Relaxed structures: amorphous Zr41Si25Hf22Al12 oxide

A learned potential made each cell by melting and quenching, and DFT then relaxed it at 0 K.

A cell of the glass, with its volume free (Al4Hf7O66Si9Zr14), relaxed in r2SCAN+rVV10:
100
Lattice="10.6735 0 0 0 10.6735 0 0 0 10.6735" pbc="T T T"
Zr 6.183 0.993 0.312
O 4.796 3.059 0.43
Si 6.219 3.854 0.389
O 4.77 7.652 0.365
O 10.533 0.117 0.52
Hf 8.741 9.706 0.546
O 1.022 4.459 0.592
O 7.346 8.119 0.805
Si 3.527 6.75 1.008
O 4.907 10.275 1.125
Zr 7.69 6.138 1.277
O 3.678 5.108 1.438
O 1.941 7.192 1.4
O 7.921 0.641 1.465
O 7.011 4.26 1.71
O 10.615 2.148 2.003
O 2.153 10.35 2.02
O 2.875 2.824 2.126
Hf 0.624 5.678 2.238
O 9.444 6.644 2.155
Zr 5.585 8.622 2.316
O 5.637 1.666 2.405
O 9.701 9.321 2.46
Zr 0.334 0.272 2.552
Zr 3.794 0.793 2.584
O 3.988 7.329 2.587
Si 3.329 4.264 2.819
O 6.531 6.674 2.845
O 10.335 4.364 3.342
Zr 2.425 8.495 3.331
O 6.986 9.687 3.327
Hf 7.228 1.047 3.424
Si 10.072 2.79 3.386
O 8.493 2.541 3.523
O 2.147 5.136 3.515
Al 9.632 7.896 3.495
O 4.133 9.67 3.511
O 4.567 4.119 3.819
O 0.601 7.204 3.816
O 0.242 1.714 4.409
O 1.099 9.878 4.364
O 3.277 1.292 4.568
O 8.338 7.878 4.658
Hf 6.867 6.44 4.755
O 5.833 0.485 5.059
O 2.93 7.648 5.117
O 5.746 8.103 5.144
O 8.394 0.533 5.171
Si 4.627 4.344 5.441
O 8.32 5.303 5.459
Si 4.339 0.639 5.618
Hf 1.451 6.28 5.622
O 5.177 5.841 5.731
Zr 7.216 9.485 5.666
Zr 1.191 0.543 5.915
O 5.637 3.26 6.016
O 3.086 4.392 6.018
O 0.314 4.666 6.022
O 9.037 2.951 6.231
Si 9.414 4.505 6.317
O 3.479 10.053 6.302
Si 8.781 1.396 6.511
O 0.137 7.366 6.534
Hf 4.314 8.004 6.678
O 8.681 9.154 6.926
O 4.454 1.442 7.033
O 10.157 0.756 7.101
O 2.011 1.934 7.144
O 5.99 9.184 7.335
Al 2.629 3.509 7.439
O 7.528 1.315 7.523
O 2.562 6.679 7.459
Zr 6.011 2.518 7.939
O 9.222 5.023 7.897
Zr 9.617 7.929 8.041
O 1.488 10.248 8.045
O 6.453 4.567 8.1
O 5.117 6.904 8.21
Hf 3.394 0.313 8.41
O 4.014 3.777 8.628
O 1.625 4.45 8.62
Al 7.738 5.482 8.828
O 7.755 7.237 8.771
O 4.006 9.159 8.811
Al 4.953 5.324 8.88
Si 1.953 6.135 8.854
Zr 0.236 0.583 9.249
O 5.068 1.124 9.298
O 10.214 2.481 9.305
O 0.483 6.595 9.304
Zr 5.916 8.522 9.329
O 9.732 9.426 9.407
Zr 10.381 4.347 9.648
O 2.304 1.597 9.891
O 3.179 5.994 9.961
O 7.116 10.146 9.973
O 6.998 2.796 10.079
O 8.695 5.203 10.354
O 6.021 5.356 10.37
Zr 2.843 3.39 10.64

A cell of the glass, with its volume free (Al4Hf8O66Si8Zr14), relaxed in r2SCAN+rVV10:
100
Lattice="10.8306 0 0 0 10.8306 0 0 0 10.8306" pbc="T T T"
O 5.93 6.446 0.183
O 9.567 8.546 0.384
O 0.789 10.211 0.536
Zr 9.159 3.926 0.636
O 0.732 7.095 0.558
Zr 4.543 5.011 0.683
O 8.93 6.013 0.759
O 6.11 1.376 0.929
O 2.811 3.574 0.906
Si 2.243 6.957 1.088
O 0.304 4.088 1.166
Hf 9.99 0.579 1.287
Al 0.232 8.696 1.475
O 8.646 2.121 1.797
O 2.238 8.414 1.905
O 8.447 10.365 1.913
O 2.642 5.823 2.147
O 5.319 4.85 2.414
Hf 7.012 0.625 2.533
O 0.165 1.794 2.64
O 8.615 4.462 2.629
O 10.184 7.635 2.613
Zr 8.49 6.464 2.715
Hf 1.737 3.993 2.773
O 0.142 10.044 2.906
Si 2.795 8.587 3.49
O 6.045 10.089 3.513
O 2.582 2.297 3.56
Hf 9.342 2.861 3.644
O 6.768 7.025 3.551
O 4.24 7.897 3.58
O 2.736 10.171 3.946
Zr 4.7 5.845 4.041
Hf 1.123 0.752 4.105
O 0.255 3.932 4.245
O 7.75 1.524 4.263
O 3.006 4.695 4.278
O 1.683 7.838 4.38
Zr 10.556 8.446 4.408
O 9.424 6.461 4.582
O 8.652 9.344 4.565
Zr 6.265 8.627 4.825
O 10.255 1.668 5.244
O 8.556 3.817 5.247
O 5.334 4.135 5.167
Hf 3.443 2.984 5.301
O 0.591 10.07 5.631
Zr 8.629 0.131 5.721
O 2.264 1.328 5.783
O 5.144 6.9 5.754
O 4.706 9.723 5.903
O 5.083 1.867 6.084
Hf 6.895 3.188 6.146
Si 9.082 6.659 6.146
Zr 2.841 10.247 6.185
Zr 10.567 3.515 6.397
O 7.566 7.084 6.405
O 10.14 7.87 6.39
O 7.062 9.788 6.445
O 1.987 3.941 6.598
O 7.412 1.369 7.019
O 9.619 5.468 7.113
Al 6.076 6.389 7.125
Zr 5.697 0.259 7.181
O 2.244 8.689 7.258
O 6.725 4.734 7.493
O 9.587 10.804 7.485
O 8.79 3.2 7.618
Zr 0.174 9.184 7.681
O 3.708 0.253 7.882
O 3.478 5.714 7.919
O 0.293 2.456 8.038
Si 2.541 4.42 8.066
Al 8.377 4.806 8.347
O 5.498 7.339 8.536
Zr 9.451 1.587 8.756
O 3.211 3.089 8.761
O 0.854 7.429 8.85
Zr 2.903 7.523 8.775
O 9.364 8.511 8.841
O 0.906 10.626 8.861
Al 3.788 1.49 9.104
O 5.572 1.372 9.197
O 1.426 4.74 9.207
O 7.882 6.391 9.172
O 9.666 4.719 9.623
Si 6.578 7.218 9.778
Hf 10.037 6.763 9.962
O 2.894 9.22 9.981
O 7.855 2.691 10.051
Si 8.639 9.283 10.103
Si 1.86 10.438 10.148
O 8.863 0.044 10.173
O 7.107 8.74 10.153
O 2.575 1.096 10.343
Si 6.314 2.244 10.419
Zr 1.418 3.114 10.387
O 5.474 3.616 10.492
O 10.459 2.034 10.608
O 3.244 6.631 10.691

A cell of the glass, with its volume free (Al4Hf7O66Si9Zr14), relaxed in r2SCAN+rVV10:
100
Lattice="10.7946 0 0 0 10.7946 0 0 0 10.7946" pbc="T T T"
O 9.567 7.396 0.176
Si 4.083 3.291 0.428
O 1.369 9.156 0.392
O 9.773 10.201 0.453
Hf 0.624 0.599 0.583
O 2.608 0.577 0.559
Hf 7.234 3.575 1.011
O 5.211 4.331 0.953
Si 1.306 6.123 1.158
O 0.098 5.096 1.421
O 7.524 5.802 1.377
O 4.936 10.775 1.619
Si 3.568 0.856 1.768
O 3.796 2.458 1.805
O 2.666 5.759 1.914
O 5.238 6.707 1.953
Si 1.475 8.913 1.986
O 0.757 7.412 2.11
O 6.519 2.041 2.178
O 8.805 3.152 2.175
O 0.731 2.008 2.272
Zr 9.318 6.999 2.289
Si 6.208 0.471 2.475
O 7.518 10.402 2.545
O 0.851 10.284 2.583
O 2.924 8.688 2.732
Zr 10.469 3.703 2.825
Si 6.465 6.035 2.836
O 6.597 4.433 3.08
O 9.577 8.693 3.058
O 3.081 0.614 3.38
O 7.497 7.176 3.424
Zr 3.594 6.583 3.465
O 9.777 5.549 3.755
Al 8.723 10.009 3.768
O 5.623 0.776 4.001
Hf 0.888 1.035 4.109
Zr 6.776 2.766 4.18
O 9.667 0.665 4.28
O 5.529 6.247 4.407
Al 3.921 1.688 4.731
O -0.001 2.948 4.749
O 3.153 5.158 4.699
Hf 3.257 9.621 4.651
O 4.95 3.105 4.906
O 5.186 8.867 4.927
Al 6.653 7.69 4.99
O 8.251 3.693 5.14
O 2.603 7.755 5.061
O 7.718 9.306 5.124
O 2.326 2.283 5.153
O 1.497 10.305 5.499
O 7.325 1.346 5.722
Zr 9.3 5.512 5.731
O 10.105 7.617 5.707
O 4.093 0.286 5.847
Zr 6.099 10.576 5.965
Zr 4.664 4.901 6.111
Zr 9.238 1.923 6.16
O 0.658 5.509 6.194
O 7.744 6.793 6.15
Hf 1.167 7.431 6.381
Zr 1.288 3.535 6.474
O 9.59 10.576 6.707
O 0.44 1.682 7.036
O 9.778 3.851 7.036
O 4.94 6.769 6.974
Zr 8.857 8.668 7.009
O 5.863 3.756 7.28
O 3.072 4.393 7.315
Al 0.479 10.697 7.376
O 6.795 9.203 7.458
O 0.593 8.888 7.685
O 5.71 0.537 7.994
O 2.545 7.121 7.963
O 8.489 1.898 8.237
Si 4.155 7.382 8.224
O 9.735 7.055 8.426
O 0.953 3.915 8.624
O 4.614 8.862 8.745
Si 5.945 9.857 8.73
Zr 6.256 2.578 8.792
O 8.999 9.426 8.932
Zr 9.874 3.322 9.069
Hf 2.368 5.216 9.126
O 0.539 10.762 9.237
O 4.272 6.319 9.499
O 7.324 6.945 9.635
Si 8.89 6.529 9.731
Hf 10.764 8.771 9.714
O 6.676 4.349 9.866
Zr 8.57 0.348 9.986
O 4.687 2.396 10.017
O 9.177 4.94 9.954
O 6.736 10.145 10.076
O 1.369 6.508 10.376
O 7.476 2.03 10.535
O 10.198 1.971 10.505
O 2.811 4.072 10.634
Zr 5.901 6.059 10.698

A cell of the glass, with its volume free (Al4Hf8O66Si8Zr14), relaxed in r2SCAN+rVV10:
100
Lattice="10.7817 0 0 0 10.7817 0 0 0 10.7817" pbc="T T T"
Si 3.463 3.194 0.037
O 4.742 6.747 0.028
O 4.089 9.7 0.32
Hf 5.666 8.564 0.393
O 3.282 4.71 0.616
Hf 8.895 6.829 0.583
O 4.202 1.94 0.734
O 6.999 2.747 0.707
O 10.197 3.35 0.843
Hf 2.818 0.186 1.033
O 6.979 9.997 1.033
Zr 10.653 9.722 1.194
Zr 1.16 4.681 1.275
O 7.746 5.468 1.343
O 0.811 0.824 1.456
O 9.081 8.435 1.826
O 10.442 6.16 1.859
O 1.776 9.303 1.942
Zr 8.232 3.64 1.96
Zr 4.26 6.098 2
O 2.28 6.499 2.048
O 2.138 3.28 2.242
O 5.547 7.822 2.256
Al 7.931 9.667 2.486
O 9.435 10.629 2.647
O 3.52 0.672 2.811
O 4.705 4.391 2.935
Zr 4.834 2.256 2.994
O 6.404 1.193 3.433
O 0.437 4.498 3.381
O 9 2.339 3.537
Si 10.507 5.951 3.489
Hf 2.294 8.06 3.464
O 7.027 3.862 3.57
Al 10.1 1.002 3.752
O 3.896 6.89 3.909
Al 1.631 3.245 3.975
O 3.799 9.368 4.024
O 7.237 9.183 4.057
O 9.087 5.824 4.176
O 0.607 7.117 4.219
O 0.86 1.596 4.295
O 3.245 2.455 4.401
Hf 5.406 8.221 4.441
Al 5.581 4.667 4.517
Zr 2.75 0.33 4.7
O 6.282 6.294 4.734
Zr 7.427 2.215 4.906
O 1.433 9.448 4.913
O 5.517 2.959 5.174
O 9.72 0.068 5.277
O 1.825 4.198 5.521
O 4.213 4.914 5.721
Zr 8.028 6.311 5.798
O 4.266 0.721 5.878
O 9.483 7.942 5.888
Zr 8.234 9.691 6.003
O 6.932 0.451 6.209
O 7.747 4.244 6.161
Hf 0.642 8.139 6.212
Si 2.717 5.334 6.255
O 2.189 6.856 6.277
O 9.177 2.256 6.417
Zr 3.741 2.805 6.413
O 4.705 8.863 6.442
O 6.906 7.997 6.507
O 2.01 1.58 6.61
Zr 0.128 1.061 6.842
Si 8.754 3.563 7.27
Si 5.587 8.021 7.539
O 0.931 9.872 7.518
Zr 5.256 0.135 7.551
O 10.079 4.494 7.556
O 2.905 4.693 7.774
O 8.331 6.316 7.829
O 5.057 2.163 7.883
O 8.819 9.927 7.907
O 4.939 6.664 8.084
O 0.142 7.017 8.137
Si 9.731 5.846 8.406
O 3.455 10.572 8.384
O 10.61 1.761 8.607
O 7.915 3.308 8.632
O 5.918 9.102 8.735
Si 2.064 9.917 8.747
O 2.206 8.306 9.085
O 6.658 0.668 9.257
Hf 3.72 5.696 9.384
Zr 6.361 2.597 9.587
Si 0.97 7.354 9.568
O 4.589 3.806 9.725
Zr 8.003 9.985 9.696
O 9.808 5.659 9.984
O 1.744 6.03 10.064
O 1.488 10.658 10.094
O 7.625 8.012 10.307
O 1.955 2.812 10.358
O 9.563 0.119 10.627
Hf 0.141 1.79 10.553
O 10.726 8.114 10.562

A cell of the glass, with its volume free (Al4Hf7O66Si9Zr14), relaxed in r2SCAN+rVV10:
100
Lattice="10.8667 0 0 0 10.8667 0 0 0 10.8667" pbc="T T T"
O 1.97 1.646 0.13
Zr 4.312 7.003 0.091
Zr 1 3.491 0.239
O 0.694 5.427 0.265
O 1.129 10.054 0.31
O 9.22 0.571 0.434
O 0.134 7.748 0.511
O 8.127 4.416 0.617
Hf 7.399 6.17 0.69
Al 4.587 10.017 0.709
Zr 9.885 9.401 0.846
O 5.402 5.512 0.932
O 8.01 8.497 0.92
Zr 8.348 2.504 0.957
O 4.633 2.702 1.228
O 5.129 8.36 1.362
O 2.935 6.325 1.475
O 10.444 2.906 1.737
O 6.026 10.542 1.739
Hf 1.604 0.611 1.823
O 3.512 0.105 1.851
O 2.083 3.423 2.087
Zr 3.961 4.532 2.076
Zr 0.973 6.908 2.11
O 7.018 2.102 2.259
Zr 6.733 8.778 2.596
O 10.639 10.593 2.559
Hf 5.306 1.323 2.708
O 7.404 6.627 2.679
O 10.777 5.431 2.832
O 10.091 8.197 2.773
Si 10.275 3.928 3.054
O 8.696 3.806 3.275
O 5.616 4.642 3.49
O 1.824 8.158 3.552
Si 9.977 9.538 3.67
O 1.504 1.349 3.781
O 3.973 2.495 3.802
Al 2.196 3.116 3.852
O 8.358 9.788 3.875
O 3.058 4.823 3.969
Hf 7.487 5.152 4.106
O 0.338 3.461 4.344
O 5.675 8.421 4.275
O 6.077 0.76 4.483
O 0.049 9.487 5.018
Zr 4.576 3.979 5.137
Si 1.339 8.379 5.078
O 9.378 1.068 5.188
O 9.306 5.22 5.434
Zr 0.313 1.58 5.455
O 7.119 6.676 5.469
Zr 7.519 0.22 5.557
O 0.923 6.942 5.682
Si 6.22 8.027 5.744
O 2.332 3.208 5.773
O 6.626 3.997 5.819
O 2.346 9.114 6.136
O 6.941 9.362 6.314
Zr 0.453 5.141 6.35
O 2.238 0.828 6.55
O 4.63 2.363 6.598
Si 3.036 2.25 6.892
O 10.86 3.069 6.925
O 5.164 7.485 6.903
O 4.052 4.987 6.961
Zr 8.235 5.689 7.072
Si 2.77 10.233 7.204
O 4.344 10.347 7.412
O 6.777 1.037 7.531
O 8.252 7.583 7.588
Si 4.992 6.105 7.729
Hf 6.438 3.077 7.772
O 10.101 5.742 7.818
O 8.448 3.588 7.868
O 6.391 5.338 8.045
O 9.661 1.179 8.058
Si 9.854 2.794 8.194
O 1.509 5.25 8.188
O 2.727 2.736 8.388
Al 5.577 10.85 8.498
O 2.035 10.32 8.646
Al 3.052 4.591 8.691
O 4.011 6.185 9.037
O 5.096 3.273 9.15
O 1.403 7.957 9.238
O 6.883 9.987 9.253
Hf 8.468 0.414 9.445
Zr 7.862 8.177 9.355
O 10.458 3.177 9.64
Zr 0.109 6.473 9.576
O 9.477 9.436 9.662
Si 1.925 9.317 9.923
O 7.51 2.071 9.983
O 4.736 0.375 10.078
O 8.924 6.58 10.119
O 6.251 7.198 10.104
Hf 3.889 2.238 10.337
O 2.929 4.132 10.468
O 3.415 8.983 10.556

A cell of the glass, with its volume free (Al4Hf8O66Si8Zr14), relaxed in r2SCAN+rVV10:
100
Lattice="10.8213 0 0 0 10.8213 0 0 0 10.8213" pbc="T T T"
O 8.726 5.743 0.015
O 9.676 0.439 0.178
Hf 4.385 5.999 0.415
O 2.096 7.189 0.495
O 4.59 1.306 0.672
Si 8.777 1.621 0.942
O 2.006 2.297 0.872
O 2.973 4.543 0.879
O 6.331 6.064 0.963
O 5.257 9.614 0.972
O 0.392 4.61 1.255
O 8.934 7.968 1.29
Zr 1.053 0.525 1.372
O 0.662 9.111 1.469
Si 4.527 0.034 1.667
O 10.085 2.244 1.723
O 8.148 4.074 1.826
O 7.679 1.006 1.951
O 2.972 10.431 2.116
Al 9.911 3.947 2.239
Zr 7.945 6.232 2.214
O 4.096 7.034 2.196
Zr 2.043 3.645 2.548
Zr 1.997 7.73 2.476
Hf 9.773 8.966 2.803
O 10.379 0.063 2.972
O 5.12 0.38 3.18
O 1.741 1.507 3.289
O 9.522 5.322 3.339
O 1.865 5.75 3.284
O 3.791 3.428 3.449
O 0.281 7.691 3.579
O 5.98 8.372 3.634
O 0.29 3.566 3.741
Si 4.607 7.517 3.681
Zr 7.036 1.017 3.823
O 6.948 5.518 3.77
O 8.505 7.631 3.804
O 3.301 8.496 4.02
O 7.991 9.968 4.082
O 8.7 2.277 4.209
Zr 3.04 0.039 4.322
Zr 10.706 1.559 4.278
O 6.137 2.87 4.541
Si 7.343 8.509 4.527
Zr 0.264 5.798 4.594
O 4.702 6.337 4.704
Si 4.519 3.089 4.843
Zr 7.966 4.238 4.779
O 1.386 9.987 4.863
O 4.072 1.598 5.399
O 1.337 1.629 5.965
O 3.921 4.039 6.039
O 9.368 5.271 5.953
O 6.82 0.484 6.054
O 9.87 0.657 6.085
O 7.126 8.054 6.05
O 1.046 4.692 6.227
Al 4.179 5.765 6.201
O 0.424 7.301 6.207
O 3.724 10.069 6.19
O 6.647 4.744 6.363
Zr 2.016 8.728 6.444
O 8.184 2.797 6.849
O 2.894 6.826 6.759
Al 8.318 1.047 6.878
Hf 5.073 0.644 7.033
Si 0.414 0.713 7.049
Hf 7.078 6.56 7.395
Zr 1.703 3.188 7.49
Si 6.897 3.545 7.503
Hf 10.647 5.908 7.523
O 0.918 10.098 7.518
O 5.086 6.368 7.633
O 5.764 2.436 7.758
O 8.963 6.799 8.062
O 0.343 1.84 8.193
O 8.605 0.374 8.427
Al 3.605 6.974 8.485
O 2.514 8.413 8.553
O 5.27 10.345 8.625
O 3.136 2.515 8.716
O 7.292 4.582 8.692
O 0.628 4.428 8.77
O 6.962 7.527 9.201
O 3.066 5.554 9.431
O 0.172 6.89 9.526
O 10.105 9.221 9.542
Si 9.03 10.434 9.737
Hf 8.857 7.533 10.002
O 4.51 7.571 9.979
Hf 5.833 9.099 9.981
Zr 1.266 8.827 10.052
O 7.791 9.573 10.323
Zr 1.258 5.401 10.467
O 1.715 10.673 10.451
O 8.064 2.436 10.577
Hf 3.675 2.786 10.585
O 5.222 4.103 10.625
Zr 7.274 4.28 10.744
